Relaxed crystal structures

AcTe (Fm-3m), relaxed in PBE:
{"group": "Fm-3m", "cell": {"a": 6.694}, "sites": [["Ac", "4a", 0, 0, 0], ["Te", "4b", 0.5, 0.5, 0.5]]}

AcSb (Fm-3m), relaxed in PBE:
{"group": "Fm-3m", "cell": {"a": 6.791}, "sites": [["Ac", "4a", 0, 0, 0], ["Sb", "4b", 0.5, 0.5, 0.5]]}

AcPt (Fm-3m), relaxed in PBE:
{"group": "Fm-3m", "cell": {"a": 6.218}, "sites": [["Ac", "4a", 0, 0, 0], ["Pt", "4b", 0.5, 0.5, 0.5]]}

AcPd (Fm-3m), relaxed in PBE:
{"group": "Fm-3m", "cell": {"a": 6.255}, "sites": [["Ac", "4a", 0, 0, 0], ["Pd", "4b", 0.5, 0.5, 0.5]]}

CeTe (Fm-3m), relaxed in PBE:
{"group": "Fm-3m", "cell": {"a": 6.376}, "sites": [["Ce", "4a", 0, 0, 0], ["Te", "4b", 0.5, 0.5, 0.5]]}

BaAu (Fm-3m), relaxed in PBE:
{"group": "Fm-3m", "cell": {"a": 6.699}, "sites": [["Ba", "4a", 0, 0, 0], ["Au", "4b", 0.5, 0.5, 0.5]]}
